Relaxed surfaces of Pd5In3 (Pbam)

Miller indices refer to the conventional cell with roughly a = 5.7 Å, b = 11.2 Å, c = 4.2 Å. A slab's termination, or an adsorbate's site, needn't be the most stable one. Unless it was free, the lattice is the bulk crystal's, which may come from another functional.

A (201) slab (24 In and 40 Pd atoms), relaxed in RPBE:
64
Lattice="10.4117 0 0 0 11.3635 0 0 0 22.2534" pbc="T T F"
In 0.27 7.358 7.107
In 5.476 9.687 7.107
In 8.429 0.069 7.296
In 3.223 5.612 7.296
Pd 2.922 8.384 7.333
Pd 8.128 8.661 7.333
Pd 5.666 6.896 7.453
Pd 0.461 10.15 7.453
In 0.875 1.63 7.701
In 6.081 4.052 7.701
Pd 8.417 5.739 7.675
Pd 3.211 11.306 7.675
Pd 5.972 1.226 7.81
Pd 0.766 4.455 7.81
Pd 8.625 2.801 7.861
Pd 3.419 2.88 7.861
Pd 2.103 6.89 9.68
In 7.196 7.327 9.667
Pd 9.808 8.493 9.654
Pd 4.602 8.552 9.654
In 1.99 9.719 9.667
Pd 7.309 10.155 9.68
In 10.024 5.706 9.932
In 4.819 11.339 9.932
Pd 10.007 0.023 9.962
Pd 4.801 5.659 9.962
Pd 2.347 1.272 10.171
In 7.638 1.607 10.207
Pd 5.023 2.782 10.211
Pd 10.229 2.9 10.211
In 2.432 4.075 10.207
Pd 7.553 4.41 10.171
In 3.566 7.288 12.046
Pd 6.18 8.464 12.042
Pd 0.974 8.582 12.042
In 8.772 9.757 12.046
Pd 8.856 6.953 12.082
Pd 3.65 10.092 12.082
In 1.179 0.025 12.322
Pd 1.197 5.704 12.292
In 6.385 5.657 12.322
Pd 6.403 11.341 12.292
Pd 9.101 1.208 12.573
In 4.008 1.645 12.587
Pd 1.396 2.812 12.6
Pd 6.601 2.87 12.6
In 9.213 4.037 12.587
Pd 3.895 4.473 12.573
Pd 5.231 6.908 14.443
Pd 2.578 8.483 14.392
Pd 7.784 8.562 14.392
Pd 0.025 10.137 14.443
Pd 2.786 0.057 14.579
Pd 7.992 5.624 14.579
In 10.329 7.312 14.553
In 5.123 9.734 14.553
Pd 5.537 1.214 14.8
Pd 0.331 4.468 14.8
Pd 8.282 2.703 14.92
Pd 3.076 2.979 14.92
In 2.775 5.751 14.957
In 7.981 11.294 14.957
In 0.522 1.676 15.147
In 5.728 4.006 15.147

A (201) slab with H added as an adsorbate (1 H, 24 In and 40 Pd atoms), relaxed in RPBE with the first 32 atoms held:
65
Lattice="10.4117 0 0 0 11.3635 0 0 0 22.2534" pbc="T T F"
In 0.27 7.358 5.857
In 5.476 9.687 5.857
In 8.429 0.069 6.046
In 3.223 5.612 6.046
Pd 2.922 8.384 6.083
Pd 8.128 8.661 6.083
Pd 5.666 6.896 6.203
Pd 0.461 10.15 6.203
Pd 8.417 5.739 6.425
Pd 3.211 11.306 6.425
In 0.875 1.63 6.451
In 6.081 4.052 6.451
Pd 5.972 1.226 6.56
Pd 8.625 2.801 6.611
Pd 3.419 2.88 6.611
Pd 0.766 4.455 6.56
Pd 2.103 6.89 8.43
In 7.196 7.327 8.417
Pd 9.808 8.493 8.404
Pd 4.602 8.552 8.404
In 1.99 9.719 8.417
Pd 7.309 10.155 8.43
Pd 10.007 0.023 8.712
Pd 4.801 5.659 8.712
In 10.024 5.706 8.682
In 4.819 11.339 8.682
Pd 2.347 1.272 8.921
Pd 7.553 4.41 8.921
In 7.638 1.607 8.957
Pd 5.023 2.782 8.961
Pd 10.229 2.9 8.961
In 2.432 4.075 8.957
Pd 8.859 6.95 10.836
In 3.569 7.28 10.793
Pd 6.186 8.45 10.79
Pd 0.981 8.582 10.794
In 8.776 9.756 10.791
Pd 3.647 10.094 10.837
Pd 1.201 5.703 11.043
In 1.194 0.023 11.083
In 6.389 5.648 11.067
Pd 6.398 11.333 11.062
Pd 9.109 1.2 11.322
In 4.013 1.635 11.328
Pd 1.404 2.811 11.34
Pd 6.604 2.855 11.346
In 9.219 4.031 11.333
Pd 3.9 4.461 11.34
Pd 2.58 8.453 13.144
Pd 7.802 8.555 13.142
Pd 5.235 6.879 13.197
Pd 0.031 10.135 13.19
Pd 8.008 5.623 13.327
In 10.343 7.302 13.302
In 5.137 9.69 13.278
Pd 2.815 0.032 13.394
Pd 5.493 1.209 13.601
Pd 0.34 4.446 13.551
Pd 8.271 2.696 13.67
Pd 3.088 2.911 13.713
In 2.778 5.714 13.71
In 7.968 11.289 13.704
In 0.499 1.661 13.88
In 5.741 4.014 13.884
H 3.79 1.297 14.395

A (201) slab with H added as an adsorbate (1 H, 24 In and 40 Pd atoms), relaxed in RPBE with the first 32 atoms held:
65
Lattice="10.4117 0 0 0 11.3635 0 0 0 22.2534" pbc="T T F"
In 0.27 7.358 5.857
In 5.476 9.687 5.857
In 8.429 0.069 6.046
In 3.223 5.612 6.046
Pd 2.922 8.384 6.083
Pd 8.128 8.661 6.083
Pd 5.666 6.896 6.203
Pd 0.461 10.15 6.203
Pd 8.417 5.739 6.425
Pd 3.211 11.306 6.425
In 0.875 1.63 6.451
In 6.081 4.052 6.451
Pd 5.972 1.226 6.56
Pd 8.625 2.801 6.611
Pd 3.419 2.88 6.611
Pd 0.766 4.455 6.56
Pd 2.103 6.89 8.43
In 7.196 7.327 8.417
Pd 9.808 8.493 8.404
Pd 4.602 8.552 8.404
In 1.99 9.719 8.417
Pd 7.309 10.155 8.43
Pd 10.007 0.023 8.712
Pd 4.801 5.659 8.712
In 10.024 5.706 8.682
In 4.819 11.339 8.682
Pd 2.347 1.272 8.921
Pd 7.553 4.41 8.921
In 7.638 1.607 8.957
Pd 5.023 2.782 8.961
Pd 10.229 2.9 8.961
In 2.432 4.075 8.957
Pd 8.856 6.957 10.827
In 3.561 7.297 10.801
Pd 6.178 8.468 10.787
Pd 0.981 8.576 10.783
In 8.776 9.761 10.797
Pd 3.65 10.106 10.822
Pd 1.2 5.703 11.044
Pd 6.398 11.344 11.04
In 1.175 0.026 11.072
In 6.386 5.66 11.063
Pd 9.109 1.196 11.337
In 4.007 1.645 11.333
Pd 6.61 2.87 11.346
In 9.215 4.035 11.333
Pd 3.9 4.473 11.317
Pd 1.397 2.803 11.358
Pd 7.8 8.576 13.133
Pd 5.218 6.925 13.171
Pd 2.587 8.491 13.212
Pd 7.975 5.629 13.32
In 10.315 7.303 13.3
In 5.133 9.744 13.301
Pd 0.061 10.145 13.257
Pd 2.761 0.075 13.392
Pd 5.525 1.214 13.547
Pd 0.325 4.484 13.548
Pd 8.272 2.711 13.672
Pd 3.079 2.982 13.666
In 2.774 5.749 13.699
In 7.977 11.301 13.71
In 0.503 1.716 13.92
In 5.719 4.008 13.884
H 1.779 10.009 13.944

A (201) slab with H added as an adsorbate (1 H, 24 In and 40 Pd atoms), relaxed in RPBE with the first 32 atoms held:
65
Lattice="10.4117 0 0 0 11.3635 0 0 0 22.2534" pbc="T T F"
In 0.27 7.358 5.857
In 5.476 9.687 5.857
In 8.429 0.069 6.046
In 3.223 5.612 6.046
Pd 2.922 8.384 6.083
Pd 8.128 8.661 6.083
Pd 5.666 6.896 6.203
Pd 0.461 10.15 6.203
Pd 8.417 5.739 6.425
Pd 3.211 11.306 6.425
In 0.875 1.63 6.451
In 6.081 4.052 6.451
Pd 5.972 1.226 6.56
Pd 8.625 2.801 6.611
Pd 3.419 2.88 6.611
Pd 0.766 4.455 6.56
Pd 2.103 6.89 8.43
In 7.196 7.327 8.417
Pd 9.808 8.493 8.404
Pd 4.602 8.552 8.404
In 1.99 9.719 8.417
Pd 7.309 10.155 8.43
Pd 10.007 0.023 8.712
Pd 4.801 5.659 8.712
In 10.024 5.706 8.682
In 4.819 11.339 8.682
Pd 2.347 1.272 8.921
Pd 7.553 4.41 8.921
In 7.638 1.607 8.957
Pd 5.023 2.782 8.961
Pd 10.229 2.9 8.961
In 2.432 4.075 8.957
Pd 8.853 6.959 10.819
In 3.576 7.294 10.791
Pd 6.208 8.471 10.827
Pd 0.973 8.587 10.793
In 8.773 9.755 10.783
Pd 3.647 10.097 10.83
Pd 1.211 5.703 11.03
Pd 6.401 11.345 11.045
In 1.168 0.011 11.089
In 6.387 5.661 11.068
Pd 9.117 1.221 11.306
In 3.996 1.642 11.326
Pd 1.401 2.809 11.344
In 9.219 4.048 11.33
Pd 3.902 4.476 11.325
Pd 6.598 2.877 11.354
Pd 2.584 8.477 13.14
Pd 5.253 6.931 13.189
In 10.368 7.263 13.246
Pd 7.837 8.609 13.225
Pd 2.747 0.053 13.336
Pd 7.995 5.635 13.32
In 5.107 9.746 13.302
Pd 10.388 10.114 13.267
Pd 0.353 4.469 13.544
In 7.913 0.063 13.607
Pd 5.461 1.223 13.573
Pd 8.308 2.763 13.683
Pd 3.082 2.98 13.669
In 2.803 5.753 13.718
In 0.523 1.693 13.918
In 5.736 4.012 13.901
H 8.995 9.465 14.24

A (201) slab with S added as an adsorbate (24 In, 40 Pd and 1 S atoms), relaxed in RPBE with the first 32 atoms held:
65
Lattice="10.4117 0 0 0 11.3635 0 0 0 22.2534" pbc="T T F"
In 0.27 7.358 5.857
In 5.476 9.687 5.857
In 8.429 0.069 6.046
In 3.223 5.612 6.046
Pd 2.922 8.384 6.083
Pd 8.128 8.661 6.083
Pd 5.666 6.896 6.203
Pd 0.461 10.15 6.203
Pd 8.417 5.739 6.425
Pd 3.211 11.306 6.425
In 0.875 1.63 6.451
In 6.081 4.052 6.451
Pd 5.972 1.226 6.56
Pd 8.625 2.801 6.611
Pd 3.419 2.88 6.611
Pd 0.766 4.455 6.56
Pd 2.103 6.89 8.43
In 7.196 7.327 8.417
Pd 9.808 8.493 8.404
Pd 4.602 8.552 8.404
In 1.99 9.719 8.417
Pd 7.309 10.155 8.43
Pd 10.007 0.023 8.712
Pd 4.801 5.659 8.712
In 10.024 5.706 8.682
In 4.819 11.339 8.682
Pd 2.347 1.272 8.921
Pd 7.553 4.41 8.921
In 7.638 1.607 8.957
Pd 5.023 2.782 8.961
Pd 10.229 2.9 8.961
In 2.432 4.075 8.957
Pd 8.857 6.958 10.832
In 3.567 7.29 10.796
Pd 6.184 8.456 10.781
Pd 0.974 8.588 10.793
In 8.771 9.767 10.794
Pd 3.639 10.105 10.837
Pd 1.197 5.705 11.048
In 1.197 0.03 11.086
In 6.385 5.653 11.061
Pd 6.396 11.351 11.071
Pd 9.112 1.203 11.323
Pd 1.412 2.818 11.338
Pd 6.603 2.859 11.347
In 9.219 4.031 11.34
Pd 3.89 4.473 11.325
In 4.023 1.645 11.367
Pd 2.575 8.463 13.143
Pd 7.794 8.573 13.134
Pd 5.248 6.88 13.201
Pd 0.008 10.153 13.192
Pd 8.022 5.656 13.315
In 10.341 7.325 13.296
In 5.143 9.682 13.255
Pd 2.806 0.009 13.422
Pd 0.346 4.475 13.549
Pd 5.519 1.229 13.671
Pd 8.274 2.702 13.669
Pd 3.085 2.993 13.733
In 2.787 5.742 13.713
In 7.954 11.302 13.726
In 0.486 1.685 13.881
In 5.773 4.06 13.882
S 3.715 1.266 15.26

A (201) slab with S added as an adsorbate (24 In, 40 Pd and 1 S atoms), relaxed in RPBE with the first 32 atoms held:
65
Lattice="10.4117 0 0 0 11.3635 0 0 0 22.2534" pbc="T T F"
In 0.27 7.358 5.857
In 5.476 9.687 5.857
In 8.429 0.069 6.046
In 3.223 5.612 6.046
Pd 2.922 8.384 6.083
Pd 8.128 8.661 6.083
Pd 5.666 6.896 6.203
Pd 0.461 10.15 6.203
Pd 8.417 5.739 6.425
Pd 3.211 11.306 6.425
In 0.875 1.63 6.451
In 6.081 4.052 6.451
Pd 5.972 1.226 6.56
Pd 8.625 2.801 6.611
Pd 3.419 2.88 6.611
Pd 0.766 4.455 6.56
Pd 2.103 6.89 8.43
In 7.196 7.327 8.417
Pd 9.808 8.493 8.404
Pd 4.602 8.552 8.404
In 1.99 9.719 8.417
Pd 7.309 10.155 8.43
Pd 10.007 0.023 8.712
Pd 4.801 5.659 8.712
In 10.024 5.706 8.682
In 4.819 11.339 8.682
Pd 2.347 1.272 8.921
Pd 7.553 4.41 8.921
In 7.638 1.607 8.957
Pd 5.023 2.782 8.961
Pd 10.229 2.9 8.961
In 2.432 4.075 8.957
Pd 8.865 6.961 10.82
In 3.574 7.286 10.79
Pd 6.187 8.448 10.791
Pd 0.98 8.585 10.788
In 8.775 9.764 10.783
Pd 3.656 10.096 10.831
Pd 1.209 5.7 11.039
In 1.187 0.03 11.065
In 6.39 5.646 11.079
Pd 6.388 11.341 11.078
Pd 9.098 1.209 11.302
In 9.219 4.031 11.328
Pd 3.901 4.467 11.329
In 4.031 1.66 11.376
Pd 1.413 2.806 11.351
Pd 6.583 2.887 11.389
Pd 2.593 8.464 13.138
Pd 7.82 8.587 13.124
Pd 5.262 6.881 13.21
Pd 0.045 10.14 13.193
Pd 2.784 0.01 13.316
Pd 8.062 5.678 13.309
In 10.364 7.317 13.296
In 5.146 9.689 13.282
Pd 0.37 4.467 13.526
Pd 5.546 1.136 13.627
Pd 8.328 2.711 13.657
Pd 2.998 2.928 13.738
In 2.811 5.73 13.694
In 7.995 11.304 13.682
In 0.513 1.658 13.883
In 5.91 4.185 14.085
S 4.641 2.456 15.417
